Relaxed structures: Ag9In4 with Au on 7 of 36 Ag sites and Bi on 3 of 16 In sites

The cell and atoms relaxed within their starting symmetry. The learned potential PET-MAD chose the sites of any additives.

The crystal (Ag29Au7Bi3In13), relaxed in r2SCAN:
52
Lattice="10.0647 -0.0117 -0.0006 -0.0112 10.0322 -0.0283 -0.0005 -0.0283 10.0054" pbc="T T T"
Ag 3.575 0.055 0.1
In 3.009 3.343 0.372
In 7.088 6.852 0.379
Ag 1.064 1.106 1.029
Ag 9.082 9.05 0.971
Au 5.239 4.912 1.346
Ag 4.73 8.053 1.637
Ag 8.343 1.807 1.674
Ag 5.259 1.908 1.65
Ag 1.756 8.284 1.726
Ag 8.318 4.703 1.932
Au 1.53 5.268 1.983
In 9.619 7.015 3.007
In 3.045 0.355 3.07
Bi 6.964 9.673 3.082
In 0.323 3.047 3.156
Ag 3.318 3.286 3.269
Ag 6.648 6.61 3.415
Ag 0.063 0.036 3.566
In 3.706 6.117 3.555
In 6.244 3.737 3.742
Ag 4.696 8.487 4.615
Ag 8.274 1.919 4.74
Ag 1.726 8.06 4.685
Ag 5.028 1.402 4.8
Ag 1.436 5 5.029
Ag 8.603 4.974 4.964
Au 1.77 1.87 5.263
Au 8.5 8.008 5.321
In 3.771 3.616 6.221
In 6.344 6.54 6.357
Ag 0.039 0.022 6.461
Ag 3.457 6.593 6.535
Ag 6.632 3.37 6.626
Bi 6.863 0.179 6.872
In 9.745 3.144 6.907
Bi 3.249 9.702 6.91
In 0.425 6.858 6.996
Au 1.894 4.684 8.083
Au 8.204 5.271 8.1
Ag 1.749 1.779 8.311
Ag 8.39 8.232 8.297
Ag 4.771 1.971 8.45
Ag 4.994 4.958 8.5
Au 5.198 7.93 8.583
Ag 9.038 1.041 8.931
Ag 1.082 8.987 8.962
In 7.043 3.187 9.636
In 2.961 6.7 9.739
Ag 10.04 3.57 9.943
Ag 6.517 -0.008 9.997
Ag 10.039 6.442 9.96
